Relaxed structures from a DFT study of these cases:
- a Si dangling bond (backed by two Si and one O) with added F near the interface of HfO2/nitrided SiO2 on Si(001)
- a Si dangling bond (backed by two Si and one O) near the interface of HfO2/nitrided SiO2 on Si(001)

They can include metastable forms and reference structures, such as a clean host or a free molecule. Learned potentials proposed many of the starting structures, and made any amorphous part.

A periodic cell (FH4Hf33N8O122Si124, net moment 1 μB), relaxed in r2SCAN:
292
Lattice="10.8885 0 0 0 10.8885 0 0.129 1.8907 38.3862" pbc="T T T"
O 2.268 8.23 0.037
Si 1.675 2.243 0.243
Si 6.523 1.272 0.274
Si 9.964 4.995 0.332
Si 7.019 7.483 0.305
Si 9.155 9.782 0.311
Si 4.719 10.565 0.395
Si 3.846 4.464 0.492
Si 1.231 7.171 0.798
Si 2.82 0.569 1.494
Si 5.546 3.168 1.484
Si 0.055 3.275 1.625
Si 8.235 5.967 1.616
Si 5.483 8.7 1.635
Si 10.775 8.762 1.746
Si 8.124 0.434 1.758
Si 2.73 5.873 1.985
Si 6.854 4.564 2.916
Si 1.417 10.118 2.928
Si 4.124 1.899 2.953
Si 9.557 1.885 2.963
Si 9.469 7.344 3.086
Si 4.149 7.364 3.07
Si 6.81 9.96 3.128
Si 1.324 4.504 3.198
Si 0.062 0.552 4.347
Si 5.431 0.522 4.366
Si 2.781 3.173 4.435
Si 8.191 3.239 4.352
Si 5.53 5.953 4.358
Si 10.845 5.962 4.429
Si 2.733 8.733 4.369
Si 8.171 8.659 4.494
Si 6.819 1.87 5.714
Si 4.109 4.597 5.727
Si 1.346 7.35 5.713
Si 9.579 10.066 5.723
Si 1.393 1.852 5.791
Si 9.515 4.588 5.786
Si 6.833 7.315 5.828
Si 4.075 10.097 5.757
Si 8.2 0.526 7.081
Si 5.477 3.224 7.105
Si 10.906 3.227 7.134
Si 2.664 5.955 7.062
Si 10.902 8.697 7.107
Si 5.458 8.775 7.121
Si 2.728 0.505 7.176
Si 8.201 5.941 7.189
F 5.333 6.091 7.284
Si 4.227 7.171 8.352
Si 9.547 1.843 8.469
Si 4.119 1.885 8.493
Si 1.377 4.605 8.476
Si 6.827 4.563 8.524
Si 9.602 7.305 8.506
Si 1.395 9.978 8.492
Si 6.856 10.083 8.483
Si 8.214 3.22 9.847
Si 2.774 8.552 9.77
Si 8.193 8.655 9.833
Si 10.911 11.363 9.825
Si 5.485 0.539 9.871
Si 2.764 3.275 9.858
Si 0.089 5.962 9.906
Si 5.471 5.901 9.958
Si 1.357 1.895 11.145
Si 4.063 9.971 11.078
Si 6.821 1.953 11.239
Si 9.594 4.564 11.196
Si 6.874 7.263 11.222
Si 9.582 9.979 11.195
Si 4.08 4.611 11.328
Si 1.501 7.274 11.303
Si 2.72 11.377 12.414
Si 5.371 8.584 12.451
Si 8.216 11.42 12.457
Si 0.047 3.236 12.608
Si 8.285 5.917 12.595
Si 0.08 8.623 12.599
Si 5.459 3.306 12.695
Si 2.826 5.948 12.835
Si 6.721 10.067 13.571
Si 3.983 1.853 13.823
Si 9.55 1.798 13.892
Si 1.445 10.036 13.86
Si 9.659 7.261 14.008
Si 1.372 4.555 14.122
Si 6.878 4.691 14.066
Si 4.312 7.312 14.196
Si 7.842 8.485 14.749
Si 5.202 11.153 14.964
Si 8.377 3.326 15.231
Si 3.03 8.99 15.246
Si 0.214 11.503 15.216
Si 2.428 2.817 15.317
Si 6.499 6.698 15.377
Si 10.602 5.59 15.512
O 9.511 4.405 15.615
O 4.159 10.105 15.658
O 1.283 1.717 15.804
O 5.972 1.018 16.147
H 8 9.131 16.058
O 10.364 10.687 16.424
H 3.12 3.299 16.533
O 2.271 8.563 16.628
O 7.864 2.723 16.658
O 7.277 6.707 16.916
O 10.793 5.865 17.125
Si 7.008 1.489 17.259
O 7.99 11.14 17.586
Si 9.409 10.367 17.681
O 2.293 6.259 17.835
O 4.463 7.805 17.83
O 9.254 8.732 17.836
Si 2.831 7.774 17.942
Si 7.983 7.716 18.036
Si 0.878 5.682 18.413
O 6.066 1.997 18.466
O 6.819 8.744 18.481
O 1.408 4.153 18.8
O 4.214 3.942 18.877
O 10.105 11.016 18.997
Si 5.421 8.222 19.074
Si 5.644 3.294 19.312
O 8.297 6.725 19.329
N 2.402 8.327 19.457
N 6.895 4.336 19.589
Si 2.795 4.21 19.669
O 0.27 6.398 19.746
O 2.717 11.071 19.842
O 5.721 6.883 19.953
O 4.823 9.422 19.961
Si 7.021 5.922 20.085
Si 3.221 9.576 20.232
O 8.395 1.911 20.299
Si 9.587 11.757 20.328
O 2.787 5.513 20.594
O 2.848 2.879 20.689
O 0.083 1.693 20.902
O 5.488 2.688 20.928
O 9.787 4.232 21.101
Hf 1.806 7.284 21.211
O 9.395 10.6 21.426
Hf 7.741 3.532 21.451
Hf 9.747 6.338 21.503
O 10.776 8.266 21.596
Hf 1.937 11.539 21.582
N 7.58 5.695 21.688
Si 4.087 2.76 21.751
Si 10.605 3.036 21.873
N 2.691 9.44 21.867
O 8.334 8.215 21.966
Si 9.585 9.205 22.18
O 0.644 5.893 22.322
O 3.61 1.392 22.498
O 1.077 3.327 22.627
O 9.331 2.503 22.733
O 4.082 3.978 22.814
O 2.993 6.751 22.872
O 5.483 8.17 23.043
Hf 7.12 7.147 23.256
O 7.006 3.405 23.394
Hf 2.154 4.947 23.42
O 1.359 11.311 23.5
O 9.225 6.35 23.663
Hf 3.652 8.538 23.673
O 9.7 9.591 23.756
O 1.45 8.37 24.307
Hf 8.363 2.305 24.545
Hf 3.072 1.275 24.59
O 4.941 2.116 24.629
Hf 5.354 4.131 24.558
O 6.386 5.886 24.766
O 7.103 11.574 24.757
Hf 0.564 9.997 24.945
O 2.051 3.022 25.047
O 1.087 5.646 24.989
O 3.594 10.277 25.033
O 3.612 4.928 25.145
O 7.505 8.297 25.061
O 9.819 11.836 25.075
O 9.912 3.661 25.176
Hf 9.942 5.649 25.346
Hf 8.312 10.1 25.345
O 3.747 7.653 25.513
Hf 0.331 2.295 25.963
Hf 1.946 7.236 26.004
O 1.497 11.504 26.007
O 9.948 9.489 26.294
O 7.716 2.588 26.438
Hf 5.778 1.418 26.475
Hf 6.922 6.861 26.546
O 5.334 3.599 26.619
O 8.492 5.732 26.639
O 3.656 1.619 26.701
Hf 3.219 3.791 26.845
O 1.431 9.074 26.755
O 10.87 6.703 27.046
Hf 3.065 10.399 27.195
O 5.587 8.196 27.33
O 7.7 10.895 27.272
O 10.227 1.808 27.624
O 1.399 3.241 27.588
O 2.62 5.94 27.639
O 5.096 10.638 27.557
O 5.848 5.77 27.922
O 8.099 8.213 28.003
Hf 10.088 8.495 27.994
Hf 8.29 1.819 28.267
O 6.212 1.956 28.425
Hf 6.571 9.557 28.534
Hf 4.391 7.18 28.613
O 3.085 8.794 28.63
O 1.921 11.235 28.662
O 3.878 3.82 28.84
Hf 5.932 3.92 28.805
Hf 0.896 5.742 28.863
Hf 0.724 1.977 29.193
O 7.922 3.607 29.326
O 10.31 10.032 29.262
O 0.559 7.68 29.358
O 10.701 4.088 29.514
O 5.609 8.321 29.834
Hf 1.527 9.601 29.93
O 9.527 1.709 29.977
O 4.631 6.058 30.322
O 7.368 10.491 30.269
O 2.051 5.676 30.366
O 1.987 2.882 30.597
Hf 3.418 4.381 30.797
O 5.518 3.59 30.887
Hf 9.298 3.7 30.894
O 0.846 11.612 30.933
O 8.807 5.599 31.113
O 3.021 9.805 31.152
Hf 9.723 10.922 31.207
O 0.18 9.286 31.645
Hf 5.465 7.472 31.723
Si 6.696 10.669 31.846
Si 6.037 2.671 32.148
N 5.545 11.96 32.055
O 7.721 2.776 32.297
O 0.143 4.122 32.331
Hf 1.181 2.271 32.391
N 5.712 9.386 32.378
Si 8.463 6.398 32.482
O 9.106 7.906 32.507
N 10.113 1.732 32.592
O 6.886 6.489 32.625
O 0.541 6.687 32.589
Hf 3.994 10.474 32.642
Si 10.703 8.14 32.714
N 8.163 10.982 32.653
O 3.076 3.866 32.812
O 3.983 6.951 32.885
Si 8.582 12.489 33.281
Si 10.879 5.364 33.357
O 5.568 3.446 33.497
O 2.596 12.052 33.483
O 9.281 5.586 33.648
O 2.906 9.487 33.981
Si 4.134 3.883 34.073
O 0.298 8.652 34.164
Si 3.957 6.805 34.487
O 1.036 2.532 34.836
O 0.711 5.063 34.779
Si 1.802 8.634 34.772
O 8.271 1.898 34.861
O 4.239 5.265 34.866
Si 2.488 1.759 35.008
O 2.469 7.176 35.012
O 3.669 2.818 35.209
O 5.13 7.697 35.2
Si 0.434 3.799 35.749
O 9.735 3.72 35.959
O 1.587 9.281 36.225
Si 8.673 2.541 36.31
O 2.495 11.683 36.26
O 4.242 9.726 36.59
Si 5.127 8.365 36.67
Si 2.728 10.206 36.863
O 7.385 3.118 37.133
O 1.212 3.733 37.144
O 9.55 12.413 37.248
O 6.574 8.753 37.275
H 9.596 6.375 37.414
H 4.626 12.099 37.364
O 4.436 7.292 37.643
O 8.245 10.497 38.247
O 2.904 5.283 38.265
O 0.376 8.008 38.378

A periodic cell (FH4Hf33N8O122Si124, net moment 1 μB), relaxed in r2SCAN:
292
Lattice="10.8885 0 0 0 10.8885 0 0.129 1.8907 38.3862" pbc="T T T"
O 2.265 8.243 0.038
Si 1.691 2.246 0.237
Si 6.537 1.266 0.282
Si 9.979 4.993 0.337
Si 7.033 7.478 0.295
Si 9.169 9.777 0.309
Si 4.727 10.567 0.403
Si 3.867 4.457 0.485
Si 1.24 7.175 0.802
Si 2.831 0.579 1.501
Si 5.559 3.163 1.49
Si 0.078 3.275 1.624
Si 8.247 5.967 1.616
Si 5.497 8.692 1.625
Si 8.141 0.425 1.76
Si 10.781 8.762 1.755
Si 2.751 5.872 1.972
Si 6.875 4.556 2.915
Si 1.428 10.125 2.922
Si 4.137 1.903 2.969
Si 9.58 1.879 2.953
Si 9.475 7.341 3.097
Si 4.162 7.363 3.065
Si 6.817 9.948 3.123
Si 1.349 4.509 3.194
Si 0.078 0.553 4.348
Si 8.213 3.225 4.336
Si 5.444 0.505 4.365
Si 5.542 5.947 4.351
Si 10.874 5.968 4.425
Si 2.74 8.734 4.351
Si 2.802 3.193 4.453
Si 8.169 8.656 4.508
Si 6.84 1.857 5.691
Si 4.162 4.612 5.734
Si 1.389 7.346 5.711
Si 9.593 10.063 5.729
Si 1.413 1.855 5.797
Si 9.54 4.581 5.755
Si 6.834 7.28 5.828
Si 4.091 10.066 5.75
Si 8.206 0.52 7.079
Si 0.032 3.241 7.135
Si 5.528 3.221 7.095
Si 2.766 6.003 7.075
Si 0.034 8.688 7.099
Si 5.461 8.714 7.121
Si 2.753 0.493 7.173
Si 8.241 5.943 7.161
Si 4.124 1.883 8.49
Si 9.544 1.857 8.468
Si 1.407 4.619 8.464
Si 6.911 4.568 8.472
Si 9.605 7.321 8.501
Si 4.097 7.387 8.466
Si 1.358 10.024 8.486
Si 6.864 10.055 8.472
F 4.25 4.713 8.68
Si 5.34 5.811 9.746
Si 10.879 0.486 9.839
Si 8.174 8.631 9.846
Si 2.696 8.655 9.836
Si 5.489 0.529 9.854
Si 8.227 3.236 9.85
Si 2.753 3.264 9.888
Si 0.09 5.958 9.89
Si 6.795 7.185 11.111
Si 4.07 10.008 11.114
Si 1.332 1.893 11.154
Si 6.808 1.967 11.225
Si 9.596 4.576 11.203
Si 9.557 9.975 11.189
Si 1.478 7.267 11.318
Si 4.063 4.625 11.37
Si 5.371 8.548 12.417
Si 2.707 11.395 12.439
Si 8.197 11.426 12.45
Si 10.922 3.236 12.621
Si 8.246 5.94 12.559
Si 0.061 8.628 12.6
Si 5.455 3.319 12.708
Si 2.816 5.954 12.865
Si 6.696 10.054 13.538
Si 3.977 1.872 13.838
Si 9.531 1.8 13.896
Si 1.432 10.035 13.865
Si 9.632 7.26 13.993
Si 1.354 4.562 14.133
Si 6.883 4.7 14.061
Si 4.308 7.325 14.195
Si 7.83 8.5 14.741
Si 5.192 11.148 14.955
Si 8.367 3.332 15.238
Si 3.022 8.996 15.25
Si 0.203 11.506 15.217
Si 2.415 2.827 15.332
Si 6.496 6.706 15.371
Si 10.584 5.598 15.516
O 9.501 4.406 15.634
O 4.142 10.118 15.664
O 1.271 1.72 15.804
H 7.99 9.155 16.046
O 5.997 0.991 16.13
O 10.357 10.691 16.429
H 3.095 3.307 16.555
O 2.266 8.561 16.631
O 7.85 2.727 16.663
O 7.275 6.712 16.91
O 10.784 5.88 17.127
Si 7.004 1.486 17.257
O 7.99 11.147 17.606
Si 9.407 10.367 17.687
O 2.289 6.257 17.838
O 4.46 7.804 17.83
O 9.249 8.732 17.832
Si 2.828 7.772 17.943
Si 7.979 7.716 18.033
Si 0.87 5.685 18.413
O 6.046 1.996 18.453
O 6.816 8.743 18.482
O 1.398 4.155 18.802
O 4.206 3.944 18.877
O 10.109 11.007 19.005
Si 5.419 8.22 19.074
Si 5.636 3.291 19.306
O 8.293 6.722 19.324
N 2.399 8.325 19.459
N 6.889 4.332 19.586
Si 2.786 4.21 19.669
O 0.264 6.4 19.748
O 2.716 11.07 19.842
O 5.718 6.88 19.951
O 4.822 9.419 19.962
Si 7.017 5.919 20.08
Si 3.219 9.575 20.233
O 8.392 1.908 20.296
Si 9.584 11.754 20.329
O 2.78 5.511 20.598
O 2.841 2.877 20.688
O 0.081 1.692 20.903
O 5.482 2.684 20.923
O 9.784 4.23 21.099
Hf 1.802 7.285 21.212
Hf 7.737 3.53 21.447
O 9.39 10.602 21.433
Hf 9.744 6.337 21.501
O 10.773 8.267 21.596
Hf 1.934 11.538 21.581
Si 4.083 2.758 21.747
N 7.577 5.693 21.684
Si 10.602 3.035 21.872
N 2.689 9.439 21.868
O 8.332 8.213 21.964
Si 9.582 9.204 22.18
O 0.639 5.893 22.324
O 3.607 1.391 22.496
O 1.073 3.327 22.627
O 9.328 2.503 22.731
O 4.08 3.976 22.811
O 2.99 6.75 22.872
O 5.481 8.169 23.042
Hf 7.118 7.143 23.253
O 7.004 3.402 23.392
Hf 2.152 4.946 23.418
O 1.357 11.31 23.5
O 9.22 6.348 23.662
Hf 3.651 8.537 23.673
O 9.698 9.587 23.757
O 1.449 8.369 24.307
Hf 8.362 2.304 24.544
Hf 3.071 1.273 24.588
O 4.94 2.114 24.628
Hf 5.352 4.129 24.555
O 6.385 5.883 24.764
O 7.102 11.572 24.756
Hf 0.563 9.996 24.945
O 2.049 3.02 25.046
O 1.086 5.644 24.988
O 3.593 10.276 25.032
O 3.611 4.926 25.143
O 7.503 8.295 25.059
O 9.818 11.835 25.073
O 9.911 3.66 25.175
Hf 9.941 5.648 25.344
Hf 8.31 10.098 25.344
O 3.746 7.652 25.512
Hf 0.33 2.293 25.962
Hf 1.944 7.235 26.003
O 1.496 11.503 26.007
O 9.947 9.49 26.295
O 7.716 2.585 26.438
Hf 5.778 1.417 26.474
Hf 6.922 6.86 26.543
O 5.334 3.597 26.617
O 8.491 5.73 26.638
O 3.656 1.618 26.7
Hf 3.218 3.788 26.843
O 1.43 9.073 26.755
O 10.869 6.702 27.046
Hf 3.064 10.397 27.193
O 5.588 8.195 27.328
O 7.699 10.894 27.271
O 10.226 1.806 27.625
O 1.399 3.239 27.587
O 2.62 5.939 27.638
O 5.096 10.637 27.555
O 5.847 5.768 27.919
O 8.1 8.213 28.001
Hf 10.088 8.495 27.994
Hf 8.29 1.815 28.267
O 6.212 1.955 28.425
Hf 6.571 9.556 28.532
Hf 4.391 7.178 28.61
O 3.086 8.794 28.629
O 1.922 11.234 28.661
O 3.878 3.818 28.838
Hf 5.931 3.919 28.802
Hf 0.897 5.743 28.862
Hf 0.725 1.975 29.192
O 7.923 3.608 29.324
O 10.311 10.031 29.262
O 0.56 7.68 29.358
O 10.701 4.091 29.511
O 5.609 8.32 29.832
Hf 1.528 9.6 29.929
O 9.529 1.71 29.979
O 4.633 6.057 30.32
O 7.369 10.492 30.266
O 2.053 5.676 30.366
O 1.986 2.882 30.595
Hf 3.419 4.381 30.795
O 5.521 3.59 30.885
Hf 9.296 3.704 30.887
O 0.849 11.611 30.932
O 8.809 5.603 31.113
O 3.022 9.802 31.152
Hf 9.726 10.921 31.208
O 0.181 9.284 31.645
Hf 5.468 7.471 31.719
Si 6.698 10.669 31.843
Si 6.041 2.67 32.146
N 5.548 11.96 32.053
O 7.726 2.775 32.297
O 0.142 4.118 32.33
Hf 1.182 2.268 32.39
N 5.714 9.385 32.374
Si 8.465 6.399 32.484
O 9.109 7.906 32.513
N 10.119 1.721 32.6
O 6.888 6.489 32.625
O 0.543 6.685 32.59
Hf 3.997 10.473 32.639
Si 10.707 8.139 32.716
N 8.164 10.981 32.652
O 3.08 3.868 32.81
O 3.984 6.952 32.881
Si 8.586 12.485 33.283
Si 10.88 5.361 33.356
O 5.573 3.446 33.495
O 2.603 12.053 33.48
O 9.282 5.584 33.648
O 2.913 9.489 33.985
Si 4.14 3.885 34.071
O 0.306 8.652 34.165
Si 3.963 6.807 34.483
O 1.043 2.529 34.836
O 0.715 5.061 34.776
Si 1.809 8.633 34.773
O 8.275 1.897 34.863
O 4.249 5.267 34.863
Si 2.496 1.759 35.004
O 2.475 7.175 35.011
O 3.674 2.821 35.207
O 5.134 7.704 35.191
Si 0.441 3.796 35.748
O 9.742 3.718 35.961
O 1.597 9.276 36.228
Si 8.683 2.537 36.311
O 2.509 11.679 36.254
O 4.251 9.72 36.606
Si 5.142 8.363 36.665
Si 2.735 10.205 36.865
O 7.396 3.113 37.14
O 1.222 3.732 37.142
O 9.563 12.41 37.246
O 6.592 8.753 37.261
H 9.611 6.371 37.42
H 4.626 12.112 37.371
O 4.47 7.277 37.637
O 8.261 10.491 38.242
O 2.924 5.281 38.253
O 0.386 8.012 38.382

A periodic cell (FH4Hf33N8O122Si124, charge +1), relaxed in r2SCAN:
292
Lattice="10.8885 0 0 0 10.8885 0 0.129 1.8907 38.3862" pbc="T T T"
O 2.311 8.238 0.037
Si 1.698 2.266 0.228
Si 6.553 1.29 0.266
Si 9.99 5.009 0.337
Si 7.046 7.497 0.294
Si 9.187 9.801 0.295
Si 4.743 10.595 0.389
Si 3.872 4.487 0.478
Si 1.264 7.185 0.784
Si 2.848 0.602 1.487
Si 5.581 3.204 1.452
Si 0.091 3.296 1.627
Si 8.268 5.997 1.621
Si 5.507 8.719 1.614
Si 8.162 0.452 1.743
Si 10.811 8.782 1.727
Si 2.748 5.878 1.982
Si 4.147 1.966 2.927
Si 6.889 4.578 2.903
Si 1.45 10.139 2.91
Si 9.591 1.9 2.954
Si 4.17 7.381 3.046
Si 9.514 7.373 3.089
Si 6.829 9.987 3.104
Si 1.34 4.529 3.215
Si 0.101 0.568 4.328
Si 5.476 0.596 4.302
Si 8.232 3.266 4.33
Si 5.54 5.961 4.327
Si 2.766 8.745 4.341
Si 2.799 3.2 4.448
Si 10.882 5.993 4.451
Si 8.202 8.701 4.475
Si 6.862 1.908 5.692
Si 4.172 4.61 5.727
Si 1.411 7.373 5.736
Si 9.626 10.088 5.718
Si 4.114 10.162 5.661
Si 1.426 1.848 5.804
Si 9.54 4.602 5.788
Si 6.891 7.258 5.771
Si 5.773 8.996 6.828
Si 8.293 0.611 7.046
Si 0.053 3.247 7.131
Si 5.494 3.225 7.092
Si 2.734 5.924 7.057
Si 0.027 8.689 7.104
Si 2.768 0.479 7.178
Si 8.204 5.937 7.197
F 4.721 8.303 8.055
Si 6.989 10.172 8.446
Si 4.124 1.89 8.491
Si 9.573 1.908 8.487
Si 1.402 4.601 8.493
Si 6.805 4.569 8.495
Si 9.602 7.309 8.511
Si 1.368 9.994 8.499
Si 3.798 7.012 8.803
Si 5.484 0.513 9.827
Si 10.891 0.491 9.829
Si 8.177 3.238 9.846
Si 8.194 8.657 9.82
Si 2.751 3.244 9.868
Si 5.451 5.833 9.947
Si 0.067 5.944 9.906
Si 2.553 8.587 9.97
Si 4.059 9.965 11.096
Si 1.334 1.886 11.17
Si 6.792 1.937 11.23
Si 9.562 4.563 11.21
Si 6.833 7.272 11.194
Si 9.562 9.984 11.204
Si 4.048 4.567 11.354
Si 1.361 7.227 11.436
Si 2.706 11.371 12.416
Si 8.194 11.419 12.448
Si 5.339 8.557 12.454
Si 10.904 3.23 12.614
Si 8.249 5.932 12.582
Si 5.437 3.28 12.708
Si 10.883 8.635 12.674
Si 2.799 5.925 12.86
Si 6.684 10.068 13.547
Si 3.948 1.847 13.845
Si 9.52 1.788 13.901
Si 1.427 10.038 13.876
Si 1.332 4.55 14.141
Si 6.854 4.691 14.062
Si 9.579 7.27 14.06
Si 4.276 7.298 14.217
Si 7.762 8.497 14.774
Si 5.179 11.146 14.96
Si 8.343 3.316 15.227
Si 0.188 11.499 15.223
Si 2.39 2.818 15.334
Si 3.005 8.983 15.257
Si 6.452 6.686 15.38
Si 10.563 5.59 15.53
O 9.487 4.391 15.585
O 4.151 10.086 15.651
O 1.245 1.72 15.816
O 5.977 1.005 16.123
H 7.88 9.156 16.079
O 10.336 10.668 16.412
H 3.098 3.303 16.539
O 2.241 8.569 16.632
O 7.836 2.719 16.652
O 7.251 6.686 16.895
O 10.749 5.841 17.136
Si 6.99 1.479 17.26
O 7.974 11.133 17.578
Si 9.388 10.35 17.681
O 2.248 6.258 17.805
O 4.433 7.785 17.817
O 9.222 8.714 17.802
Si 2.8 7.764 17.945
Si 7.954 7.698 18.028
Si 0.854 5.669 18.422
O 6.038 1.982 18.454
O 6.786 8.725 18.455
O 1.398 4.142 18.788
O 4.2 3.926 18.861
O 10.089 10.994 18.991
Si 5.394 8.201 19.064
Si 5.628 3.281 19.311
O 8.273 6.709 19.308
N 2.377 8.316 19.457
N 6.885 4.318 19.579
Si 2.785 4.2 19.661
O 0.248 6.382 19.749
O 2.7 11.059 19.84
O 5.704 6.862 19.937
O 4.803 9.404 19.947
Si 7.006 5.904 20.08
Si 3.202 9.564 20.23
O 8.382 1.891 20.289
Si 9.577 11.741 20.326
O 2.782 5.518 20.561
O 2.836 2.877 20.686
O 0.073 1.677 20.895
O 5.472 2.676 20.922
O 9.777 4.216 21.103
Hf 1.798 7.265 21.22
Hf 7.734 3.517 21.45
O 9.393 10.579 21.421
Hf 9.738 6.32 21.525
O 10.77 8.245 21.605
Hf 1.925 11.524 21.586
Si 4.074 2.751 21.749
N 7.567 5.681 21.681
Si 10.596 3.017 21.873
N 2.68 9.423 21.866
O 8.329 8.198 21.966
Si 9.579 9.188 22.183
O 0.641 5.868 22.325
O 3.599 1.382 22.494
O 1.068 3.306 22.627
O 9.32 2.481 22.726
O 4.072 3.968 22.812
O 2.983 6.729 22.875
O 5.471 8.156 23.035
Hf 7.107 7.136 23.257
O 7.002 3.394 23.391
Hf 2.143 4.923 23.438
O 1.351 11.298 23.501
O 9.219 6.331 23.662
Hf 3.642 8.523 23.676
O 9.694 9.579 23.756
O 1.444 8.358 24.309
Hf 8.359 2.295 24.546
Hf 3.069 1.264 24.589
O 4.937 2.106 24.626
Hf 5.349 4.121 24.555
O 6.38 5.875 24.765
O 7.098 11.564 24.759
Hf 0.56 9.986 24.948
O 2.046 3.014 25.04
O 1.079 5.635 25
O 3.588 10.266 25.031
O 3.608 4.917 25.148
O 7.498 8.286 25.055
O 9.815 11.826 25.074
O 9.908 3.652 25.173
Hf 8.307 10.089 25.345
Hf 9.934 5.638 25.353
O 3.742 7.641 25.512
Hf 0.327 2.285 25.961
Hf 1.94 7.228 26.009
O 1.495 11.496 26.006
O 9.943 9.481 26.296
O 7.715 2.578 26.44
Hf 5.777 1.41 26.475
Hf 6.915 6.854 26.546
O 5.334 3.59 26.618
O 8.483 5.721 26.642
O 3.653 1.612 26.699
Hf 3.217 3.779 26.846
O 1.428 9.067 26.757
O 10.862 6.698 27.052
Hf 3.063 10.392 27.194
O 5.583 8.192 27.33
O 7.699 10.888 27.273
O 10.224 1.799 27.625
O 1.399 3.226 27.584
O 2.617 5.938 27.643
O 5.094 10.633 27.555
O 5.84 5.764 27.92
O 8.095 8.208 28
Hf 10.083 8.492 27.997
Hf 8.289 1.807 28.269
O 6.212 1.949 28.427
Hf 6.569 9.552 28.532
Hf 4.387 7.175 28.614
O 3.084 8.792 28.634
O 1.92 11.229 28.662
O 3.877 3.816 28.839
Hf 5.931 3.913 28.799
Hf 0.896 5.747 28.867
Hf 0.724 1.971 29.188
O 7.922 3.608 29.321
O 10.309 10.03 29.267
O 0.558 7.683 29.363
O 10.701 4.093 29.507
O 5.61 8.318 29.835
Hf 1.528 9.597 29.93
O 9.53 1.711 29.983
O 4.63 6.058 30.327
O 7.372 10.49 30.268
O 2.052 5.674 30.372
O 1.986 2.88 30.593
Hf 3.418 4.379 30.793
O 5.522 3.59 30.886
Hf 9.293 3.713 30.876
O 0.849 11.609 30.933
O 8.815 5.612 31.117
O 3.018 9.793 31.162
Hf 9.726 10.92 31.208
Hf 5.473 7.469 31.718
O 0.181 9.288 31.654
Si 6.7 10.667 31.842
Si 6.043 2.669 32.144
N 5.548 11.958 32.052
O 7.728 2.775 32.295
O 0.147 4.117 32.329
Hf 1.182 2.264 32.382
N 5.716 9.384 32.377
Si 8.469 6.402 32.491
O 9.112 7.91 32.533
N 10.124 1.717 32.607
O 6.891 6.49 32.633
O 0.549 6.69 32.592
Hf 4.003 10.474 32.636
Si 10.711 8.144 32.724
N 8.163 10.981 32.656
O 3.084 3.87 32.814
O 3.99 6.961 32.889
Si 10.885 5.363 33.348
Si 8.588 12.488 33.274
O 5.577 3.439 33.499
O 2.6 12.054 33.487
O 9.289 5.583 33.652
O 2.931 9.498 34.008
Si 4.145 3.886 34.069
O 0.32 8.653 34.175
Si 3.974 6.806 34.486
O 0.725 5.071 34.773
Si 1.823 8.634 34.778
O 8.277 1.906 34.861
O 1.04 2.532 34.855
O 4.261 5.267 34.868
Si 2.497 1.766 35.005
O 2.491 7.178 35.027
O 3.673 2.828 35.214
O 5.149 7.699 35.205
Si 0.446 3.811 35.74
O 9.747 3.739 35.966
O 1.619 9.274 36.242
Si 8.691 2.554 36.293
O 2.51 11.695 36.268
O 4.284 9.761 36.592
Si 5.151 8.389 36.657
Si 2.757 10.216 36.852
O 7.407 3.128 37.136
O 1.214 3.761 37.15
O 9.573 12.428 37.238
O 6.602 8.756 37.277
H 9.607 6.381 37.43
H 4.639 12.139 37.359
O 4.443 7.345 37.657
O 2.939 5.296 38.259
O 8.272 10.513 38.253
O 0.399 8.021 38.382
